Relaxed structures from a DFT study of these cases:
- interstitial Cl in Al2Ca (Fd-3m)
- Cl on Ca's site in Al2Ca (Fd-3m)
- off-center Cl on Al's site in Al2Ca (Fd-3m)

They can include metastable forms and reference structures, such as a clean host or a free molecule. Learned potentials proposed many of the starting structures, and made any amorphous part.

A periodic cell (Al128Ca64Cl), relaxed in r2SCAN:
193
Lattice="0 -15.9674 0 -15.9674 0 0 0 0 -15.9674" pbc="T T T"
Ca -15.928 -15.928 -15.957
Ca -12.015 -12.015 -15.957
Ca -4.025 -11.957 -15.964
Ca -0.019 -7.95 -15.964
Ca -11.957 -4.025 -15.964
Ca -7.95 -0.019 -15.964
Cl -13.971 -13.971 -15.892
Al -2.979 -14.959 -14.968
Al -8.996 -12.984 -14.968
Al -7.001 -10.98 -14.968
Al -12.984 -8.996 -14.968
Al -5.012 -8.971 -14.965
Al -10.98 -7.001 -14.968
Al -3.004 -6.964 -14.965
Al -8.971 -5.012 -14.965
Al -0.995 -4.975 -14.968
Al -14.959 -2.979 -14.968
Al -6.964 -3.004 -14.965
Al -4.975 -0.995 -14.968
Al -10.911 -15.053 -14.935
Al -1.065 -12.89 -14.935
Al -15.053 -10.911 -14.935
Al -12.89 -1.065 -14.935
Ca -5.988 -13.971 -13.969
Ca -9.993 -9.993 -13.968
Ca -2.046 -9.929 -13.955
Ca -13.971 -5.988 -13.969
Ca -5.988 -5.988 -13.972
Ca -9.929 -2.046 -13.955
Ca -1.983 -1.983 -13.968
Ca -13.971 -13.971 -13.419
Al -8.969 -14.99 -12.967
Al -0.999 -14.963 -12.952
Al -10.977 -12.98 -12.952
Al -3.006 -12.953 -12.967
Al -12.98 -10.977 -12.952
Al -5.007 -10.97 -12.968
Al -14.99 -8.969 -12.967
Al -6.997 -8.983 -12.972
Al -8.983 -6.997 -12.972
Al -1.005 -6.968 -12.968
Al -10.97 -5.007 -12.968
Al -2.993 -4.979 -12.972
Al -12.953 -3.006 -12.967
Al -4.979 -2.993 -12.972
Al -14.963 -0.999 -12.952
Al -6.968 -1.005 -12.968
Ca -3.985 -15.964 -11.974
Ca -7.99 -11.979 -11.974
Ca -11.979 -7.99 -11.974
Ca -4.006 -7.969 -11.967
Ca -15.964 -3.985 -11.974
Ca -7.969 -4.006 -11.967
Ca -0.048 -11.928 -11.942
Ca -11.928 -0.048 -11.942
Al -6.979 -14.971 -10.978
Al -4.997 -12.972 -10.978
Al -10.971 -10.971 -10.956
Al -3.014 -10.963 -10.969
Al -8.983 -8.983 -10.972
Al -1.013 -8.962 -10.969
Al -14.971 -6.979 -10.978
Al -6.986 -6.986 -10.977
Al -12.972 -4.997 -10.978
Al -4.99 -4.99 -10.977
Al -10.963 -3.014 -10.969
Al -2.993 -2.993 -10.972
Al -8.962 -1.013 -10.969
Al -1.005 -1.005 -10.956
Al -15.016 -15.016 -10.827
Al -12.927 -12.927 -10.827
Ca -9.968 -13.977 -9.971
Ca -2.007 -13.966 -9.971
Ca -13.977 -9.968 -9.971
Ca -5.995 -9.978 -9.978
Ca -9.978 -5.995 -9.978
Ca -1.998 -5.981 -9.978
Ca -13.966 -2.007 -9.971
Ca -5.981 -1.998 -9.978
Al -12.956 -14.987 -8.957
Al -4.987 -14.967 -8.98
Al -14.987 -12.956 -8.957
Al -6.988 -12.976 -8.98
Al -8.976 -10.973 -8.976
Al -1.013 -10.963 -8.977
Al -10.973 -8.976 -8.976
Al -3.004 -8.971 -8.98
Al -12.976 -6.988 -8.98
Al -4.994 -6.981 -8.981
Al -14.967 -4.987 -8.98
Al -6.981 -4.994 -8.981
Al -8.971 -3.004 -8.98
Al -1.003 -2.999 -8.976
Al -10.963 -1.013 -8.977
Al -2.999 -1.003 -8.976
Ca -11.963 -11.963 -7.96
Ca -4.002 -11.969 -7.985
Ca -7.981 -7.981 -7.983
Ca -0.007 -7.974 -7.985
Ca -11.969 -4.002 -7.985
Ca -3.995 -3.995 -7.983
Ca -7.974 -0.007 -7.985
Ca -0.013 -0.013 -7.96
Al -10.96 -14.973 -6.995
Al -3.006 -14.965 -6.991
Al -8.969 -12.978 -6.991
Al -1.015 -12.97 -6.995
Al -14.973 -10.96 -6.995
Al -6.989 -10.975 -6.986
Al -12.978 -8.969 -6.991
Al -4.999 -8.975 -6.987
Al -10.975 -6.989 -6.986
Al -3 -6.977 -6.987
Al -8.975 -4.999 -6.987
Al -1.001 -4.987 -6.986
Al -14.965 -3.006 -6.991
Al -6.977 -3 -6.987
Al -12.97 -1.015 -6.995
Al -4.987 -1.001 -6.986
Ca -13.971 -13.971 -6.01
Ca -5.988 -13.971 -5.989
Ca -9.977 -9.977 -5.993
Ca -2.015 -9.961 -6.001
Ca -13.971 -5.988 -5.989
Ca -5.988 -5.988 -5.988
Ca -9.961 -2.015 -6.001
Ca -1.999 -1.999 -5.993
Al -8.969 -14.976 -4.998
Al -1.001 -14.969 -5.002
Al -10.975 -12.974 -5.002
Al -3.007 -12.967 -4.998
Al -12.974 -10.975 -5.002
Al -5.001 -10.971 -4.994
Al -14.976 -8.969 -4.998
Al -6.991 -8.982 -4.991
Al -8.982 -6.991 -4.991
Al -1.005 -6.974 -4.994
Al -10.971 -5.001 -4.994
Al -2.993 -4.984 -4.991
Al -12.967 -3.007 -4.998
Al -4.984 -2.993 -4.991
Al -14.969 -1.001 -5.002
Al -6.974 -1.005 -4.994
Ca -0.037 -11.939 -4.093
Ca -11.939 -0.037 -4.093
Ca -7.986 -11.975 -3.996
Ca -11.975 -7.986 -3.996
Ca -4.003 -7.973 -3.998
Ca -7.973 -4.003 -3.998
Ca 0 -3.99 -3.996
Ca -3.99 0 -3.996
Al -14.978 -14.978 -3.044
Al -6.976 -14.974 -2.996
Al -12.965 -12.965 -3.044
Al -5 -12.969 -2.996
Al -10.98 -10.98 -3.001
Al -3.023 -10.961 -3.014
Al -8.989 -8.989 -2.994
Al -1.014 -8.953 -3.014
Al -14.974 -6.976 -2.996
Al -6.99 -6.99 -2.997
Al -12.969 -5 -2.996
Al -4.986 -4.986 -2.997
Al -10.961 -3.023 -3.014
Al -2.987 -2.987 -2.994
Al -8.953 -1.014 -3.014
Al -0.996 -0.996 -3.001
Ca -9.938 -13.978 -2.013
Ca -2.038 -13.965 -2.013
Ca -6.007 -9.976 -1.998
Ca -13.978 -9.938 -2.013
Ca -9.976 -6.007 -1.998
Ca -1.999 -5.969 -1.998
Ca -13.965 -2.038 -2.013
Ca -5.969 -1.999 -1.998
Al -12.697 -15.246 -1.328
Al -15.246 -12.697 -1.328
Al -4.986 -14.967 -0.994
Al -6.99 -12.976 -0.994
Al -8.997 -10.989 -0.993
Al -1.104 -10.871 -0.983
Al -10.989 -8.997 -0.993
Al -3.042 -8.934 -1.003
Al -12.976 -6.99 -0.994
Al -5 -6.975 -1.006
Al -14.967 -4.986 -0.994
Al -6.975 -5 -1.006
Al -8.934 -3.042 -1.003
Al -0.987 -2.978 -0.993
Al -10.871 -1.104 -0.983
Al -2.978 -0.987 -0.993
Ca -7.993 -7.993 0.001
Ca -3.982 -3.982 0.001

A periodic cell (Al128Ca63Cl), relaxed in r2SCAN:
192
Lattice="0 -15.9674 0 -15.9674 0 0 0 0 -15.9674" pbc="T T T"
Al -11.015 -14.972 -14.972
Al -8.993 -12.972 -14.969
Al -14.972 -11.015 -14.972
Al -6.99 -10.976 -14.968
Al -12.972 -8.993 -14.969
Al -4.992 -8.977 -14.968
Al -10.976 -6.99 -14.968
Al -2.995 -6.974 -14.969
Al -8.977 -4.992 -14.968
Al -0.996 -4.952 -14.972
Al -6.974 -2.995 -14.969
Al -4.952 -0.996 -14.972
Al -3.089 -14.877 -14.877
Al -1.091 -12.879 -14.877
Al -14.877 -3.089 -14.877
Al -12.879 -1.091 -14.877
Ca -14.198 -14.198 -14.198
Ca -1.77 -1.77 -14.198
Ca -6.03 -13.954 -13.954
Ca -9.985 -9.985 -13.974
Ca -2.013 -9.937 -13.954
Ca -13.954 -6.03 -13.954
Ca -5.982 -5.982 -13.974
Ca -9.937 -2.013 -13.954
Al -8.993 -14.969 -12.972
Al -11.006 -12.99 -12.99
Al -12.99 -11.006 -12.99
Al -14.969 -8.993 -12.972
Al -6.989 -8.979 -12.971
Al -8.979 -6.989 -12.971
Al -0.998 -6.974 -12.972
Al -2.977 -4.961 -12.99
Al -4.961 -2.977 -12.99
Al -6.974 -0.998 -12.972
Al -1.091 -14.877 -12.879
Al -3.055 -12.912 -12.912
Al -5.017 -10.951 -12.95
Al -10.951 -5.017 -12.95
Al -12.912 -3.055 -12.912
Al -14.877 -1.091 -12.879
Ca -8 -11.969 -11.969
Ca -0.001 -11.98 -11.98
Ca -11.969 -8 -11.969
Ca -3.999 -7.968 -11.969
Ca -7.968 -3.999 -11.969
Ca 0.001 -3.988 -11.98
Ca -11.98 -0.001 -11.98
Ca -3.988 0.001 -11.98
Al -14.972 -14.972 -11.015
Al -6.99 -14.968 -10.976
Al -12.99 -12.99 -11.006
Al -5.017 -12.95 -10.951
Al -10.988 -10.988 -10.988
Al -3.018 -10.951 -10.951
Al -8.984 -8.984 -10.981
Al -1 -8.977 -10.976
Al -14.968 -6.99 -10.976
Al -6.984 -6.984 -10.981
Al -12.95 -5.017 -10.951
Al -4.98 -4.98 -10.988
Al -10.951 -3.018 -10.951
Al -2.977 -2.977 -11.006
Al -8.977 -1 -10.976
Al -0.996 -0.996 -11.015
Ca -9.985 -13.974 -9.985
Ca -13.974 -9.985 -9.985
Ca -6.004 -9.964 -9.964
Ca -9.964 -6.004 -9.964
Ca -1.994 -5.982 -9.985
Ca -5.982 -1.994 -9.985
Ca -2.013 -13.954 -9.937
Ca -13.954 -2.013 -9.937
Al -12.972 -14.969 -8.993
Al -4.992 -14.968 -8.977
Al -14.969 -12.972 -8.993
Al -6.989 -12.971 -8.979
Al -8.984 -10.981 -8.984
Al -1 -10.976 -8.977
Al -10.981 -8.984 -8.984
Al -2.996 -8.979 -8.979
Al -12.971 -6.989 -8.979
Al -4.986 -6.984 -8.984
Al -14.968 -4.992 -8.977
Al -6.984 -4.986 -8.984
Al -8.979 -2.996 -8.979
Al -0.998 -2.995 -8.993
Al -10.976 -1 -8.977
Al -2.995 -0.998 -8.993
Ca -11.969 -11.969 -8
Ca -3.999 -11.969 -7.968
Ca -7.984 -7.984 -7.984
Ca 0 -7.984 -7.984
Ca -11.969 -3.999 -7.968
Ca -3.999 -3.999 -8
Ca -7.984 0 -7.984
Ca 0 0 -7.984
Al -10.976 -14.968 -6.99
Al -2.995 -14.969 -6.974
Al -8.979 -12.971 -6.989
Al -0.998 -12.972 -6.974
Al -14.968 -10.976 -6.99
Al -6.984 -10.981 -6.984
Al -12.971 -8.979 -6.989
Al -4.986 -8.984 -6.984
Al -10.981 -6.984 -6.984
Al -2.996 -6.989 -6.989
Al -8.984 -4.986 -6.984
Al -1 -4.992 -6.99
Al -14.969 -2.995 -6.974
Al -6.989 -2.996 -6.989
Al -12.972 -0.998 -6.974
Al -4.992 -1 -6.99
Ca -13.954 -13.954 -6.03
Ca -5.982 -13.974 -5.982
Ca -9.964 -9.964 -6.004
Ca -1.994 -9.985 -5.982
Ca -13.974 -5.982 -5.982
Ca -6.004 -6.004 -6.004
Ca -9.985 -1.994 -5.982
Ca -2.013 -2.013 -6.03
Al -8.977 -14.968 -4.992
Al -0.996 -14.972 -4.952
Al -2.977 -12.99 -4.961
Al -10.951 -12.95 -5.017
Al -12.95 -10.951 -5.017
Al -4.98 -10.988 -4.98
Al -14.968 -8.977 -4.992
Al -6.984 -8.984 -4.986
Al -8.984 -6.984 -4.986
Al -1 -6.99 -4.992
Al -10.988 -4.98 -4.98
Al -3.018 -5.017 -5.017
Al -12.99 -2.977 -4.961
Al -5.017 -3.018 -5.017
Al -14.972 -0.996 -4.952
Al -6.99 -1 -4.992
Ca -7.968 -11.969 -3.999
Ca 0.001 -11.98 -3.988
Ca -11.969 -7.968 -3.999
Ca -3.999 -8 -3.999
Ca -8 -3.999 -3.999
Ca -0.001 -3.988 -3.988
Ca -11.98 0.001 -3.988
Ca -3.988 -0.001 -3.988
Al -14.877 -14.877 -3.089
Al -12.912 -12.912 -3.055
Al -3.055 -3.055 -3.055
Al -1.091 -1.091 -3.089
Al -6.974 -14.969 -2.995
Al -4.961 -12.99 -2.977
Al -10.951 -10.951 -3.018
Al -2.977 -11.006 -2.977
Al -8.979 -8.979 -2.996
Al -0.998 -8.993 -2.995
Al -14.969 -6.974 -2.995
Al -6.989 -6.989 -2.996
Al -12.99 -4.961 -2.977
Al -5.017 -5.017 -3.018
Al -11.006 -2.977 -2.977
Al -8.993 -0.998 -2.995
Ca -9.937 -13.954 -2.013
Ca -5.982 -9.985 -1.994
Ca -13.954 -9.937 -2.013
Ca -9.985 -5.982 -1.994
Ca -2.013 -6.03 -2.013
Ca -6.03 -2.013 -2.013
Ca -1.77 -14.198 -1.77
Ca -14.198 -1.77 -1.77
Al -12.879 -14.877 -1.091
Al -14.877 -12.879 -1.091
Al -1.091 -3.089 -1.091
Al -3.089 -1.091 -1.091
Al -4.952 -14.972 -0.996
Al -6.974 -12.972 -0.998
Al -8.977 -10.976 -1
Al -0.996 -11.015 -0.996
Al -10.976 -8.977 -1
Al -2.995 -8.993 -0.998
Al -12.972 -6.974 -0.998
Al -4.992 -6.99 -1
Al -14.972 -4.952 -0.996
Al -6.99 -4.992 -1
Al -8.993 -2.995 -0.998
Al -11.015 -0.996 -0.996
Ca -11.98 -11.98 -0.001
Ca -3.988 -11.98 0.001
Ca -7.984 -7.984 0
Ca 0 -7.984 0
Ca -11.98 -3.988 0.001
Ca -3.988 -3.988 -0.001
Ca -7.984 0 0
Cl 0 0 0

A periodic cell (Al127Ca64Cl), relaxed in r2SCAN:
192
Lattice="0 -15.9674 0 -15.9674 0 0 0 0 -15.9674" pbc="T T T"
Ca -7.99 -7.986 -15.953
Ca -3.992 -3.996 -15.966
Al -10.999 -15.002 -14.995
Al -3.009 -14.978 -14.978
Al -8.99 -12.968 -14.958
Al -1.03 -12.994 -14.989
Al -15.043 -10.995 -15.043
Al -7.008 -10.976 -14.951
Al -12.985 -9.004 -14.964
Al -4.997 -8.982 -14.963
Al -10.975 -6.993 -14.957
Al -2.995 -6.991 -14.966
Al -8.982 -4.989 -14.961
Al -1.003 -4.998 -14.97
Al -14.978 -3.004 -14.978
Al -6.986 -2.995 -14.966
Al -12.988 -1.02 -14.986
Al -4.994 -1.002 -14.972
Ca -14.028 -14.024 -14.028
Ca -5.994 -13.973 -13.973
Ca -2.009 -9.984 -13.977
Ca -13.985 -5.981 -13.985
Ca -5.989 -5.989 -13.968
Ca -9.979 -2.002 -13.971
Ca -2.004 -2.006 -13.973
Ca -10.017 -9.988 -13.944
Al -11.064 -13.114 -13.083
Al -13.125 -11.111 -13.125
Al -8.971 -14.975 -12.973
Al -1.022 -14.985 -12.99
Al -3.004 -12.978 -12.979
Al -4.996 -10.977 -12.972
Al -14.964 -9.004 -12.985
Al -7.003 -8.983 -12.963
Al -8.985 -6.986 -12.951
Al -0.993 -6.996 -12.974
Al -10.97 -4.961 -12.977
Al -2.993 -4.994 -12.97
Al -12.979 -2.995 -12.979
Al -4.991 -2.994 -12.972
Al -14.986 -1.02 -12.988
Al -6.984 -1 -12.973
Ca -7.963 -11.977 -11.963
Ca -0.015 -11.988 -11.991
Ca -3.983 -7.985 -11.972
Ca -11.988 -7.827 -11.988
Ca -7.978 -3.982 -11.968
Ca 0 -3.999 -11.978
Ca -11.981 -0.023 -11.981
Ca -3.998 0 -11.979
Cl -11.406 -10.364 -11.406
Al -13.083 -13.114 -11.064
Al -14.995 -15.002 -10.999
Al -6.993 -14.961 -10.977
Al -4.989 -12.973 -10.978
Al -2.993 -10.978 -10.979
Al -0.988 -8.985 -10.98
Al -14.957 -6.993 -10.975
Al -6.935 -6.937 -10.95
Al -12.977 -4.961 -10.97
Al -4.98 -4.984 -10.97
Al -10.971 -2.985 -10.971
Al -2.993 -2.996 -10.976
Al -8.977 -0.997 -10.973
Al -0.998 -0.999 -10.981
Al -8.832 -8.837 -10.855
Ca -9.986 -13.999 -9.986
Ca -1.999 -13.97 -9.985
Ca -13.944 -9.988 -10.017
Ca -5.972 -9.973 -9.972
Ca -9.956 -5.958 -9.956
Ca -1.981 -5.988 -9.978
Ca -13.971 -2.002 -9.979
Ca -5.982 -1.985 -9.975
Al -12.973 -14.975 -8.971
Al -4.988 -14.966 -8.982
Al -14.958 -12.968 -8.99
Al -6.989 -12.978 -8.983
Al -0.988 -10.977 -8.991
Al -2.982 -8.98 -8.981
Al -12.951 -6.986 -8.985
Al -4.958 -6.968 -8.962
Al -14.961 -4.989 -8.982
Al -6.961 -4.959 -8.959
Al -8.971 -2.981 -8.971
Al -0.992 -2.993 -8.985
Al -10.973 -0.997 -8.977
Al -2.991 -0.991 -8.986
Al -8.918 -10.905 -8.918
Al -10.855 -8.837 -8.832
Ca -7.98 -15.961 -7.98
Ca -11.963 -11.977 -7.963
Ca -3.987 -11.972 -7.987
Ca -15.953 -7.986 -7.99
Ca -11.968 -3.982 -7.978
Ca -3.976 -3.98 -7.978
Ca -0.001 -0.001 -7.98
Ca -7.921 -7.918 -7.921
Al -10.977 -14.961 -6.993
Al -2.993 -14.965 -6.989
Al -8.983 -12.978 -6.989
Al -0.995 -12.971 -6.995
Al -14.951 -10.976 -7.008
Al -6.987 -10.953 -6.987
Al -12.963 -8.983 -7.003
Al -4.968 -8.975 -6.976
Al -2.978 -6.982 -6.98
Al -8.959 -4.959 -6.961
Al -0.99 -4.988 -6.988
Al -14.966 -2.995 -6.986
Al -6.973 -2.978 -6.973
Al -12.973 -1 -6.984
Al -4.983 -0.991 -6.983
Al -10.95 -6.937 -6.935
Ca -13.973 -13.973 -5.994
Ca -5.988 -13.97 -5.988
Ca -9.972 -9.973 -5.972
Ca -1.987 -9.978 -5.993
Ca -13.968 -5.989 -5.989
Ca -5.966 -5.97 -5.966
Ca -9.975 -1.985 -5.982
Ca -1.993 -1.995 -5.986
Al -8.982 -14.966 -4.988
Al -1.002 -14.969 -4.997
Al -10.978 -12.973 -4.989
Al -2.996 -12.966 -5
Al -12.972 -10.977 -4.996
Al -4.993 -10.975 -4.993
Al -14.963 -8.982 -4.997
Al -6.976 -8.975 -4.968
Al -8.962 -6.968 -4.958
Al -0.99 -6.986 -4.99
Al -10.97 -4.984 -4.98
Al -2.987 -4.989 -4.985
Al -12.972 -2.994 -4.991
Al -4.983 -2.988 -4.983
Al -14.972 -1.002 -4.994
Al -6.983 -0.991 -4.983
Ca -7.987 -11.972 -3.987
Ca -0.002 -11.977 -4.01
Ca -11.972 -7.985 -3.983
Ca -3.988 -7.987 -3.988
Ca -15.966 -3.996 -3.992
Ca -7.978 -3.98 -3.976
Ca -11.979 0 -3.998
Ca -3.994 0.001 -3.994
Al -14.978 -14.978 -3.009
Al -6.989 -14.965 -2.993
Al -12.979 -12.978 -3.004
Al -5 -12.966 -2.996
Al -10.979 -10.978 -2.993
Al -2.992 -10.98 -2.992
Al -8.981 -8.98 -2.982
Al -0.999 -8.981 -3.001
Al -14.966 -6.991 -2.995
Al -6.98 -6.982 -2.978
Al -12.97 -4.994 -2.993
Al -4.985 -4.989 -2.987
Al -10.976 -2.996 -2.993
Al -2.994 -2.995 -2.994
Al -8.986 -0.991 -2.991
Al -1.002 -1.004 -3
Ca -9.985 -13.97 -1.999
Ca -2.01 -13.979 -2.01
Ca -13.977 -9.984 -2.009
Ca -5.993 -9.978 -1.987
Ca -9.978 -5.988 -1.981
Ca -1.997 -5.99 -1.997
Ca -13.973 -2.006 -2.004
Ca -5.986 -1.995 -1.993
Al -12.99 -14.985 -1.022
Al -4.997 -14.969 -1.002
Al -14.989 -12.994 -1.03
Al -6.995 -12.971 -0.995
Al -8.991 -10.977 -0.988
Al -1.021 -10.986 -1.021
Al -10.98 -8.985 -0.988
Al -3.001 -8.981 -0.999
Al -12.974 -6.996 -0.993
Al -4.99 -6.986 -0.99
Al -14.97 -4.998 -1.003
Al -6.988 -4.988 -0.99
Al -8.985 -2.993 -0.992
Al -1.002 -3 -1.002
Al -10.981 -0.999 -0.998
Al -3 -1.004 -1.002
Ca -11.991 -11.988 -0.015
Ca -4.01 -11.977 -0.002
Ca -0.007 -7.989 -0.007
Ca -11.978 -3.999 0
Ca -7.98 -0.001 -0.001
Ca -0.018 -0.018 -0.018
